Relaxed surfaces of Pb2RuO6 (P42/mnm)

Miller indices refer to the conventional cell with roughly a = 5.0 Å, c = 10.0 Å. A slab's termination, or an adsorbate's site, needn't be the most stable one. Unless it was free, the lattice is the bulk crystal's, which may come from another functional.

A (100) slab (72 O, 24 Pb and 12 Ru atoms), relaxed in r2SCAN:
108
Lattice="9.7007 0 0 0 9.9562 0 0 0 29.3382" pbc="T T F"
O 3.571 0 7.396
O 8.421 0 7.396
O 1.081 1.302 7.862
O 5.931 1.302 7.862
O 1.081 8.654 7.862
O 5.931 8.654 7.862
Ru 0.006 0 8.463
Ru 4.856 0 8.463
Pb 4.796 3.249 8.53
Pb 9.647 3.249 8.53
Pb 4.796 6.708 8.53
Pb 9.647 6.707 8.53
O 4.107 1.479 9.628
O 8.957 1.479 9.628
O 4.107 8.477 9.628
O 8.957 8.477 9.628
O 1.59 3.478 10.014
O 6.44 3.478 10.014
O 3.845 4.978 9.992
O 8.696 4.978 9.992
O 1.59 6.478 10.014
O 6.44 6.478 10.014
O 1.445 0 10.126
O 6.295 0 10.127
Pb 2.407 1.649 11.024
Pb 7.258 1.649 11.023
Ru 2.387 4.978 11.019
Ru 7.237 4.978 11.019
Pb 2.407 8.307 11.024
Pb 7.258 8.307 11.023
O 3.122 3.436 12.049
O 7.972 3.436 12.049
O 3.122 6.52 12.049
O 7.972 6.52 12.049
O 3.39 0 12.172
O 8.24 0 12.172
O 0.904 4.978 12.314
O 5.754 4.978 12.314
O 0.826 1.522 12.565
O 5.677 1.522 12.565
O 0.826 8.434 12.565
O 5.677 8.434 12.565
Ru 4.813 0 13.471
Ru 9.663 0 13.471
Pb 4.802 3.317 13.458
Pb 9.653 3.317 13.457
Pb 4.802 6.639 13.458
Pb 9.653 6.639 13.457
O 3.99 1.509 14.426
O 8.84 1.509 14.426
O 3.99 8.447 14.426
O 8.84 8.447 14.426
O 3.848 4.978 14.506
O 8.698 4.978 14.506
O 1.43 0 14.834
O 6.28 0 14.834
O 1.558 3.471 14.925
O 6.409 3.471 14.926
O 1.558 6.485 14.925
O 6.409 6.485 14.926
Pb 2.379 1.661 15.884
Pb 7.229 1.661 15.884
Ru 2.386 4.978 15.869
Ru 7.236 4.978 15.869
Pb 2.379 8.295 15.884
Pb 7.229 8.295 15.884
O 3.253 3.456 16.778
O 8.104 3.456 16.778
O 3.253 6.501 16.778
O 8.104 6.501 16.778
O 3.327 0 17.037
O 8.178 0 17.037
O 0.966 4.978 17.179
O 5.816 4.978 17.179
O 0.696 1.539 17.292
O 5.547 1.539 17.292
O 0.696 8.417 17.292
O 5.547 8.417 17.292
Ru 4.811 0 18.321
Ru 9.661 0 18.321
Pb 4.834 3.327 18.318
Pb 9.684 3.327 18.318
Pb 4.834 6.629 18.318
Pb 9.684 6.629 18.318
O 3.861 4.978 19.208
O 8.711 4.978 19.208
O 4.015 1.5 19.33
O 8.866 1.5 19.33
O 4.015 8.456 19.33
O 8.866 8.456 19.33
O 1.42 0 19.352
O 6.27 0 19.352
O 1.681 3.496 19.714
O 6.531 3.496 19.714
O 1.681 6.461 19.714
O 6.531 6.461 19.714
Pb 2.367 1.726 20.812
Pb 7.217 1.726 20.812
Pb 2.367 8.23 20.812
Pb 7.217 8.23 20.812
Ru 2.453 4.978 20.873
Ru 7.304 4.978 20.873
O 3.522 3.675 21.469
O 8.372 3.675 21.469
O 3.522 6.281 21.469
O 8.372 6.281 21.469
O 1.159 4.978 21.933
O 6.009 4.978 21.933
